Relaxed point defects in InGa3As4 (P-43m)

Each is one defect in a periodic cell, named by the atoms that it adds and removes. Nearby atoms may have rearranged, and its site needn't be the most stable one. Unless it was free, the lattice is the bulk crystal's, which may come from another functional.

One interstitial In atom (As24Ga18In7, charge +3), relaxed in r2SCAN+rVV10:
49
Lattice="-5.7568 -5.7568 5.7568 -5.7568 5.7568 5.7568 -5.7568 0 -11.5137" pbc="T T T"
As -7.235 1.448 -7.253
Ga -8.619 -2.713 -5.749
In -5.733 0.014 -5.729
Ga -8.621 2.754 -5.749
As -10.071 -4.19 -4.199
As -7.2 -1.466 -4.231
As -10.013 1.454 -4.243
Ga -11.38 2.994 -2.97
Ga -8.586 0.013 -2.868
Ga -2.878 -0.005 -2.867
Ga -11.633 -2.761 -2.765
Ga -5.607 2.777 -2.762
As -7.193 -4.224 -1.457
As -9.95 -1.521 -1.517
As -4.253 -1.473 -1.485
As -7.236 1.505 -1.478
As -12.934 1.553 -1.534
As -10 4.268 -1.445
Ga -8.591 -2.871 0.028
In -14.389 0.02 0.019
In -11.306 0.008 0.009
In -5.743 -0.001 0.007
In -0.18 0.011 0.005
Ga -8.6 2.884 0.013
As -9.974 -4.266 1.481
As -12.932 -1.533 1.548
As -7.236 -1.471 1.5
As -1.539 -1.521 1.531
As -9.962 1.534 1.537
As -4.257 1.51 1.495
As -7.257 4.296 1.487
Ga -5.886 2.78 2.784
Ga -5.768 -2.864 2.873
Ga -8.608 -0.004 2.886
Ga -2.908 0.013 2.879
Ga -11.48 2.892 2.897
Ga -14.36 0.032 3.034
As -7.283 -4.222 4.237
As -4.284 -1.471 4.244
As -4.3 4.224 4.219
As -9.988 -1.462 4.285
As -7.267 1.488 4.297
In -5.746 0.011 5.743
Ga -8.655 2.886 5.741
Ga -8.646 -2.871 5.761
In -11.498 -0.009 5.765
As -7.243 -1.485 7.215
As -10.049 1.535 7.232
Ga -8.639 0.031 8.496

One interstitial In atom (As24Ga18In7, charge +1), loosely relaxed in r2SCAN+rVV10:
49
Lattice="-5.7568 -5.7568 5.7568 -5.7568 5.7568 5.7568 -5.7568 0 -11.5137" pbc="T T T"
As -7.244 -1.486 -10.001
As -7.256 1.489 -7.252
Ga -8.812 -2.719 -5.893
In -5.751 0.022 -5.766
Ga -8.645 2.858 -5.76
As -10.087 -4.291 -4.291
As -7.247 -1.443 -4.262
As -10.038 1.495 -4.26
Ga -11.576 -2.907 -2.929
Ga -8.624 0.048 -2.889
Ga -2.819 0.054 -2.88
Ga -11.56 2.827 -2.881
Ga -5.756 2.855 -2.873
Ga -5.624 -2.729 -2.698
As -9.884 -1.663 -1.647
As -13.033 1.45 -1.507
As -7.254 1.5 -1.476
As -7.236 -4.3 -1.426
As -4.14 -1.359 -1.385
As -10.119 4.099 -1.376
In -11.312 -0.21 -0.196
Ga -8.609 -2.914 0.04
In -5.76 0.045 0.033
Ga -8.605 2.838 0.069
In -12.948 1.42 1.429
As -10.02 -4.275 1.5
As -13.003 -1.527 1.488
As -7.253 -1.475 1.478
As -10.004 1.454 1.519
As -4.258 1.548 1.476
As -7.243 4.276 1.51
Ga -5.771 -2.86 2.833
Ga -2.87 0.061 2.819
Ga -8.621 -0.025 2.911
Ga -5.763 2.881 2.882
Ga -14.576 -0.136 3.052
As -4.362 -1.352 4.129
As -10.008 -1.52 4.248
As -7.21 -4.227 4.262
As -7.274 1.52 4.261
As -4.263 4.233 4.256
Ga -8.624 -2.866 5.738
In -5.774 5.706 5.709
In -11.462 -0.049 5.769
In -5.793 0.043 5.753
Ga -8.609 2.889 5.793
As -7.262 -1.474 7.229
As -10.02 1.505 7.247
Ga -8.675 -0.028 8.621

One interstitial In atom (As24Ga18In7, charge +2, atomic moments summing to 0.6 μB), loosely relaxed in r2SCAN+rVV10:
49
Lattice="-5.7568 -5.7568 5.7568 -5.7568 5.7568 5.7568 -5.7568 0 -11.5137" pbc="T T T"
As -7.249 -1.493 -9.997
As -7.26 1.494 -7.25
Ga -8.805 -2.724 -5.892
In -5.748 0.04 -5.765
Ga -8.659 2.878 -5.779
As -10.085 -4.292 -4.291
As -7.242 -1.447 -4.267
As -10.029 1.502 -4.271
Ga -11.578 -2.898 -2.919
Ga -2.828 0.045 -2.885
Ga -8.628 0.054 -2.889
Ga -11.541 2.848 -2.891
Ga -5.617 -2.736 -2.709
As -9.887 -1.644 -1.643
As -13.028 1.462 -1.498
As -7.248 1.504 -1.488
As -7.229 -4.299 -1.432
As -4.153 -1.38 -1.392
As -10.112 4.138 -1.388
In -11.316 -0.209 -0.193
Ga -8.614 -2.9 0.042
In -5.766 0.039 0.027
Ga -8.603 2.855 0.043
In -12.944 1.423 1.425
As -10.02 -4.263 1.505
As -13.004 -1.513 1.489
As -7.252 -1.48 1.481
As -10.009 1.461 1.51
As -4.261 1.53 1.48
As -7.25 4.268 1.506
Ga -5.777 -2.883 2.841
Ga -2.87 0.05 2.83
Ga -11.494 -2.88 2.902
Ga -8.624 -0.032 2.914
Ga -5.767 2.868 2.871
Ga -14.557 -0.134 3.033
As -4.361 -1.374 4.148
As -4.279 4.235 4.248
As -7.223 -4.24 4.268
As -9.998 -1.517 4.267
As -7.272 1.513 4.255
In -5.782 5.698 5.71
Ga -8.622 -2.88 5.753
In -11.459 -0.057 5.778
In -5.796 0.04 5.759
Ga -8.611 2.869 5.792
As -7.26 -1.475 7.237
As -10.017 1.498 7.255
Ga -8.679 -0.036 8.631

In in place of one As atom (As23Ga18In7, charge -2), loosely relaxed in r2SCAN+rVV10:
48
Lattice="-5.7568 -5.7568 5.7568 -5.7568 5.7568 5.7568 -5.7568 0 -11.5137" pbc="T T T"
As -7.274 1.521 -7.259
Ga -8.623 -2.828 -5.796
In -11.496 -0.031 -5.753
In -5.737 0.029 -5.817
Ga -8.643 2.855 -5.757
As -7.205 -1.432 -4.288
As -10.016 1.487 -4.266
In -9.999 -4.243 -4.247
Ga -5.788 -2.858 -2.867
Ga -11.535 -2.826 -2.864
Ga -8.633 -0.009 -2.874
Ga -2.882 -0.002 -2.914
Ga -5.726 2.841 -2.905
Ga -11.506 2.858 -2.892
As -7.226 -4.274 -1.457
As -4.254 -1.5 -1.503
As -12.993 1.521 -1.51
As -7.244 1.491 -1.492
As -10 4.197 -1.455
As -10.048 -1.421 -1.439
Ga -8.627 -2.844 -0.021
In -11.559 0.035 0.049
In -5.749 -0.011 -0.02
Ga -8.656 2.828 0.034
As -4.247 1.497 1.432
As -9.991 -4.266 1.45
As -12.987 -1.546 1.519
As -7.251 -1.469 1.496
As -7.248 4.228 1.492
As -10.038 1.49 1.55
Ga -2.854 0.029 2.82
Ga -5.765 -2.854 2.892
Ga -14.385 -0.059 2.907
Ga -8.638 0 2.9
Ga -5.736 2.836 2.852
As -7.267 -4.284 4.227
As -4.229 -1.435 4.199
As -4.28 4.214 4.228
As -10.022 -1.502 4.26
As -7.241 1.483 4.274
Ga -8.604 -2.863 5.736
In -5.756 5.729 5.724
In -11.507 -0.01 5.779
Ga -8.652 2.855 5.772
As -7.26 4.231 7.219
As -7.294 -1.443 7.267
As -10.048 1.495 7.274
Ga -8.661 0.025 8.66

In in place of one As atom (As23Ga18In7, charge -1, atomic moments summing to 0.6 μB), relaxed in r2SCAN+rVV10:
48
Lattice="-5.7568 -5.7568 5.7568 -5.7568 5.7568 5.7568 -5.7568 0 -11.5137" pbc="T T T"
As -7.285 1.508 -7.228
Ga -8.618 -2.843 -5.859
In -11.496 -0.016 -5.754
In -5.725 0.019 -5.792
Ga -8.628 2.858 -5.727
As -7.227 -1.459 -4.302
As -10.009 1.487 -4.263
In -9.959 -4.219 -4.221
As -13.017 4.247 -4.239
Ga -11.626 -2.857 -2.89
Ga -5.786 -2.864 -2.879
Ga -8.631 -0.02 -2.88
Ga -2.865 -0.008 -2.89
Ga -5.715 2.827 -2.888
Ga -11.477 2.856 -2.879
As -7.254 -4.283 -1.495
As -15.746 -1.503 -1.498
As -10.057 -1.476 -1.493
As -4.259 -1.496 -1.498
As -12.969 1.509 -1.526
As -7.245 1.481 -1.49
As -9.992 4.189 -1.436
Ga -8.635 -2.861 -0.033
In -11.532 0.008 0.024
In -5.743 0.001 -0.005
Ga -8.637 2.823 0.047
As -9.978 -4.273 1.47
As -12.951 -1.562 1.513
As -7.263 -1.47 1.48
As -10.035 1.48 1.538
As -4.251 1.52 1.458
As -7.235 4.246 1.499
Ga -2.877 0.049 2.848
Ga -5.766 -2.836 2.868
Ga -14.385 -0.132 2.887
Ga -8.636 0.002 2.895
Ga -5.739 2.873 2.881
As -7.26 -4.236 4.248
As -4.247 -1.434 4.197
As -10.028 -1.49 4.257
As -7.239 1.495 4.275
Ga -8.635 -2.837 5.747
In -5.823 5.692 5.699
In -11.516 0.007 5.76
Ga -8.64 2.873 5.767
As -7.308 -1.428 7.253
As -10.053 1.512 7.26
Ga -8.651 0.053 8.639

As in place of one In atom (As49Ga36In11, charge +2), relaxed in r2SCAN+rVV10:
96
Lattice="5.7568 11.5137 5.7568 5.7568 5.7568 -11.5137 -5.7568 11.5137 -5.7568" pbc="T T T"
Ga 0.075 14.401 -14.388
As 1.5 15.788 -12.976
In -0.005 11.53 -11.511
Ga 2.894 14.39 -11.495
In 0.006 17.292 -11.494
Ga 2.873 20.143 -11.513
Ga 2.879 8.648 -11.449
As 4.264 10.06 -10.019
As 1.492 13.023 -10.014
As -1.488 15.79 -10.022
As 4.266 15.798 -10.02
As 1.5 18.779 -10.009
As 4.264 21.532 -10.028
Ga 2.885 23.026 -8.65
Ga 2.884 5.83 -8.636
Ga 5.699 8.646 -8.635
Ga -0.017 8.665 -8.616
Ga 2.868 11.531 -8.619
Ga -2.879 11.586 -8.629
Ga 0.02 14.426 -8.632
Ga 5.743 14.39 -8.647
Ga 2.872 17.271 -8.627
Ga 5.751 20.147 -8.631
As 7.25 9.997 -7.277
As -1.47 13.028 -7.255
As 4.259 13.025 -7.251
As 7.22 15.789 -7.253
As 4.245 18.785 -7.251
As 1.494 21.55 -7.26
As 4.268 24.557 -7.294
As 4.26 7.271 -7.229
As 1.493 10.033 -7.246
As 1.489 15.808 -7.225
As 7.262 21.516 -7.241
Ga 2.897 2.907 -5.773
In 0.004 5.773 -5.762
In 0.02 11.536 -5.752
In 5.781 11.534 -5.781
Ga -2.88 14.4 -5.815
Ga 2.875 14.401 -5.755
Ga 8.639 14.405 -5.821
In 5.732 17.289 -5.759
Ga 2.86 20.16 -5.754
Ga -2.874 8.644 -5.682
Ga 2.883 8.668 -5.739
In -0.023 17.291 -5.733
As 1.501 7.266 -4.267
As -1.46 10.031 -4.259
As 4.289 10.051 -4.271
As -4.315 12.959 -4.314
As 1.505 13.021 -4.257
As 7.287 13.044 -4.277
As -1.52 15.753 -4.267
As 4.254 15.793 -4.265
As 10.089 15.847 -4.328
As 7.22 18.784 -4.258
As 1.481 18.801 -4.227
As 4.225 21.557 -4.246
Ga 0.064 2.891 -2.877
Ga -2.859 5.74 -2.859
Ga 2.895 5.774 -2.889
Ga 0.021 8.634 -2.863
Ga 5.758 8.645 -2.882
Ga -2.867 11.456 -2.869
Ga 2.888 11.514 -2.885
Ga 0.001 14.388 -2.885
Ga 5.759 14.404 -2.898
Ga 2.865 17.269 -2.872
Ga -0.064 20.162 -2.875
As 1.496 4.303 -1.494
As -1.497 7.267 -1.498
As 4.264 7.268 -1.498
As 1.497 10.041 -1.492
As -1.516 13.019 -1.518
As 4.263 13.028 -1.513
As 1.488 15.775 -1.495
As 7.269 15.8 -1.534
As -1.505 18.749 -1.505
As 4.221 18.799 -1.489
As 1.431 21.602 -1.426
As 0.002 0.017 0.002
In 0.002 5.79 0.001
Ga 2.867 8.633 -0.013
In 0.001 11.53 0
In 5.756 11.532 -0.026
Ga 2.883 14.39 -0.005
In -0.003 17.263 -0.004
As 1.499 7.266 1.498
As 4.262 10.033 1.462
As 1.517 13.02 1.516
As 7.256 13.027 1.464
As 4.274 15.76 1.504
As 1.5 18.74 1.5
Ga 2.864 5.741 2.862
Ga 2.874 11.456 2.874
As 4.311 12.968 4.311

One As vacancy (As47Ga36In12, charge +3), relaxed in r2SCAN+rVV10:
95
Lattice="5.7568 11.5137 5.7568 5.7568 5.7568 -11.5137 -5.7568 11.5137 -5.7568" pbc="T T T"
As 1.454 15.729 -12.95
Ga -2.867 14.4 -11.528
Ga 2.914 14.356 -11.475
In 0.02 17.294 -11.46
Ga 2.861 20.116 -11.463
As 4.215 10.07 -10.068
As 1.482 12.994 -10.036
As -1.492 15.775 -10.026
As 4.275 15.781 -10.017
As 1.503 18.756 -9.974
As 4.265 21.526 -10.029
Ga 0.045 14.418 -8.665
Ga -0.013 8.644 -8.627
Ga 2.849 11.549 -8.609
Ga 5.765 14.401 -8.623
Ga 2.897 17.251 -8.613
Ga 5.749 20.135 -8.637
Ga 0.008 20.155 -8.62
Ga 2.883 23.004 -8.635
Ga 5.781 25.847 -8.636
Ga 5.427 8.929 -8.35
As 1.49 10.02 -7.255
As 7.284 9.998 -7.265
As -1.446 12.972 -7.302
As 4.272 13.014 -7.255
As 4.262 18.767 -7.252
As 7.234 21.534 -7.259
As 4.254 24.521 -7.263
As 4.215 7.213 -7.207
As 1.5 15.775 -7.237
As 7.258 15.787 -7.244
As 1.5 21.532 -7.246
Ga -2.585 14.686 -6.085
In 5.757 11.529 -5.751
Ga 2.903 14.396 -5.756
Ga 8.631 14.383 -5.766
In 0.017 17.291 -5.763
In 5.748 17.269 -5.762
Ga 2.875 20.137 -5.761
In 5.738 23.018 -5.771
Ga 2.852 8.66 -5.72
In 0.056 11.537 -5.741
Ga 8.572 20.146 -5.743
As 1.484 7.235 -4.281
As -1.432 9.97 -4.307
As 4.283 10.018 -4.266
As 1.548 12.998 -4.262
As 7.274 13.005 -4.259
As 4.273 15.775 -4.263
As 7.224 18.773 -4.255
As 4.259 21.525 -4.272
As -1.496 15.759 -4.235
As 10.02 15.766 -4.197
As 1.505 18.765 -4.242
Ga 2.91 5.792 -2.911
Ga 0.045 8.595 -2.85
Ga 2.907 11.493 -2.867
Ga 0.062 14.36 -2.904
Ga 5.755 14.378 -2.886
Ga 2.886 17.248 -2.878
Ga 8.581 17.277 -2.882
Ga -0.005 20.142 -2.884
Ga 2.876 23.035 -2.934
Ga -2.563 11.165 -2.568
As 1.454 4.312 -1.543
As -1.496 7.243 -1.502
As 4.268 7.258 -1.493
As 1.505 10.02 -1.49
As -1.498 13.039 -1.508
As 4.267 13.008 -1.5
As 1.494 15.769 -1.497
As 7.245 15.765 -1.502
As -1.489 18.763 -1.494
As 4.255 18.765 -1.505
As 1.565 21.523 -1.495
In 0.024 5.807 0.02
Ga 2.899 8.643 0.002
In 0.025 11.5 0.014
In 5.758 11.511 -0.014
Ga 2.883 14.377 -0.01
In -0.003 17.252 -0.009
In 5.746 17.259 -0.022
Ga 2.879 20.087 0.024
As 1.505 7.288 1.497
As 4.276 10.03 1.496
As 1.5 13.019 1.495
As 7.262 13.016 1.464
As 4.259 15.777 1.475
As 1.5 18.726 1.5
Ga 5.774 14.39 2.816
Ga 2.863 5.793 2.858
Ga 2.871 11.498 2.867
Ga 2.888 17.24 2.886
As 4.246 13.089 4.243
In 5.526 11.296 5.524

As in place of one Ga atom (As49Ga35In12, charge +2), relaxed in r2SCAN+rVV10:
96
Lattice="5.7568 11.5137 5.7568 5.7568 5.7568 -11.5137 -5.7568 11.5137 -5.7568" pbc="T T T"
Ga 2.901 17.242 -14.325
As 1.495 15.753 -12.997
As 4.25 24.515 -13.008
In -0.01 11.52 -11.509
Ga 2.894 14.381 -11.497
In 0.062 17.247 -11.477
Ga 2.9 20.09 -11.482
As 4.248 10.056 -10.055
As 1.498 13.002 -10.017
As -1.496 15.782 -10.034
As 4.261 15.785 -10.021
As 1.499 18.766 -9.987
As 4.26 21.546 -10.028
As 7.255 24.521 -10.012
As 5.754 8.638 -8.637
Ga 2.857 11.536 -8.574
Ga 0.004 14.396 -8.625
Ga 5.759 14.412 -8.636
Ga 2.886 17.254 -8.614
Ga 5.756 20.135 -8.635
Ga 0.006 20.153 -8.612
Ga 2.874 23.014 -8.626
Ga 5.76 25.889 -8.633
As 4.256 13.042 -7.255
As 4.251 18.777 -7.251
As 4.257 24.523 -7.259
As 4.256 7.234 -7.23
As 1.474 10.029 -7.243
As 7.253 10.046 -7.222
As -1.513 13.012 -7.248
As 1.486 15.781 -7.24
As 7.249 15.785 -7.25
As 1.493 21.538 -7.238
As 7.249 21.55 -7.244
Ga 8.62 14.381 -5.769
Ga -2.857 14.455 -5.779
In 0.006 17.295 -5.759
In 5.744 17.274 -5.765
In 11.455 17.252 -5.788
Ga 8.609 20.092 -5.786
Ga 2.882 25.901 -5.762
Ga 2.862 8.699 -5.729
In -0.004 11.538 -5.744
In 5.696 11.558 -5.724
Ga 2.872 14.407 -5.743
Ga 2.874 20.15 -5.745
As 1.501 7.256 -4.278
As -1.507 10.037 -4.273
As -4.252 12.99 -4.28
As 1.503 13.014 -4.259
As 7.261 13.005 -4.261
As -1.476 15.782 -4.264
As 4.264 15.785 -4.262
As 10.021 15.751 -4.272
As 7.237 18.771 -4.259
As 4.259 21.541 -4.26
As 4.267 10.027 -4.238
As 1.496 18.773 -4.249
Ga 2.894 5.765 -2.888
Ga 0.005 8.646 -2.878
Ga 2.877 11.524 -2.863
Ga 0.019 14.396 -2.876
Ga 5.759 14.398 -2.884
Ga 8.619 17.24 -2.938
Ga 2.879 17.267 -2.876
Ga -0.01 20.15 -2.88
Ga 5.742 20.154 -2.874
Ga 2.871 23.024 -2.88
As 1.494 4.276 -1.518
As -1.5 7.254 -1.502
As 4.254 7.26 -1.498
As 1.492 10.029 -1.495
As -1.482 13.017 -1.497
As 4.266 13.024 -1.496
As 1.498 15.781 -1.493
As 7.262 15.792 -1.489
As 4.25 18.779 -1.497
As 1.491 21.542 -1.484
In 0.056 5.8 -0.032
Ga 2.885 8.648 -0.007
In 0.008 11.514 0.009
In 5.754 11.525 0.002
Ga 2.881 14.394 0
In 0.008 17.275 -0.003
In 5.75 17.282 -0.01
Ga 2.869 20.147 0.006
As 1.497 7.279 1.495
As 4.263 10.024 1.489
As 1.499 13.016 1.493
As 7.257 13.017 1.493
As 4.267 15.785 1.485
Ga 2.898 5.776 2.825
Ga 2.871 11.502 2.865
Ga 5.761 14.399 2.858
Ga 2.885 17.26 2.876
As 4.258 13.017 4.229

Ga in place of one As atom (As47Ga37In12, charge -2), relaxed in r2SCAN+rVV10:
96
Lattice="5.7568 11.5137 5.7568 5.7568 5.7568 -11.5137 -5.7568 11.5137 -5.7568" pbc="T T T"
Ga 1.52 18.805 -15.747
Ga 2.809 17.294 -14.456
Ga -0.004 14.412 -14.39
Ga 2.887 23.001 -14.38
As 4.269 13.004 -12.999
As 1.514 15.765 -13
As 4.251 18.753 -13.017
In 0.001 17.285 -11.553
Ga 2.911 8.637 -11.507
In 0.014 11.528 -11.514
In 5.761 11.485 -11.506
Ga -2.876 14.392 -11.502
Ga 2.873 14.383 -11.514
In 5.751 17.304 -11.515
Ga 2.884 20.159 -11.536
In 5.754 23.044 -11.515
As 4.259 10.029 -9.987
As 1.51 13.016 -10.016
As 7.256 13.003 -10.012
As -1.477 15.792 -10.032
As 4.267 15.78 -10.028
As 1.498 18.775 -10.028
As 4.262 21.541 -10.023
Ga 5.801 8.581 -8.674
Ga 0.006 14.382 -8.656
Ga 2.906 5.751 -8.629
Ga 0.011 8.635 -8.632
Ga -2.87 11.507 -8.611
Ga 2.865 11.505 -8.64
Ga 5.756 14.39 -8.634
Ga 2.878 17.268 -8.641
Ga 5.767 20.158 -8.64
Ga 2.878 23.026 -8.629
As -1.489 13.046 -7.275
As 4.249 13.013 -7.253
As 1.491 15.779 -7.261
As 4.266 18.775 -7.261
As 4.26 24.527 -7.252
As 4.237 7.29 -7.243
As 1.48 10.034 -7.232
As 7.225 10.045 -7.23
As 7.255 15.774 -7.249
As 1.491 21.538 -7.244
As 7.259 21.533 -7.244
Ga -2.878 8.654 -5.759
In -0.042 11.528 -5.754
Ga 2.872 14.393 -5.754
In 0.012 17.287 -5.755
In 5.767 17.281 -5.757
Ga 2.896 20.159 -5.753
In 0.002 5.772 -5.745
Ga 2.855 8.626 -5.747
In 5.756 11.531 -5.74
In -5.67 11.591 -5.675
Ga -2.923 14.337 -5.711
Ga 8.638 14.39 -5.734
As 4.25 10.024 -4.264
As 1.482 13.017 -4.256
As -1.477 15.801 -4.287
As 4.269 15.781 -4.265
As 10.024 15.784 -4.291
As 1.516 18.774 -4.274
As 7.264 18.766 -4.259
As 4.277 21.545 -4.265
As 1.494 7.261 -4.244
As -1.49 10.01 -4.243
As 7.239 13.018 -4.239
Ga 2.871 5.748 -2.89
Ga -2.876 5.758 -2.876
Ga -0.006 8.628 -2.881
Ga 5.756 8.637 -2.881
Ga 2.869 11.512 -2.874
Ga -0.027 14.403 -2.869
Ga 5.76 14.403 -2.859
Ga 2.882 17.269 -2.878
Ga 0.021 20.146 -2.876
Ga 0.005 2.881 -2.846
As 1.525 4.274 -1.497
As 4.256 7.256 -1.505
As 1.482 10.023 -1.487
As 4.252 13.019 -1.49
As 1.49 15.784 -1.493
As 7.252 15.79 -1.481
As -1.503 18.779 -1.503
As 4.26 18.77 -1.498
As 1.469 21.539 -1.493
Ga 2.875 8.634 0.003
In 5.755 11.524 0.011
Ga 2.872 14.402 0.012
As 4.264 10.017 1.498
As 1.502 13.008 1.502
As 7.254 13.01 1.506
As 4.271 15.778 1.499
As 1.495 18.773 1.496
Ga 2.891 11.524 2.892
As 4.272 12.985 4.272
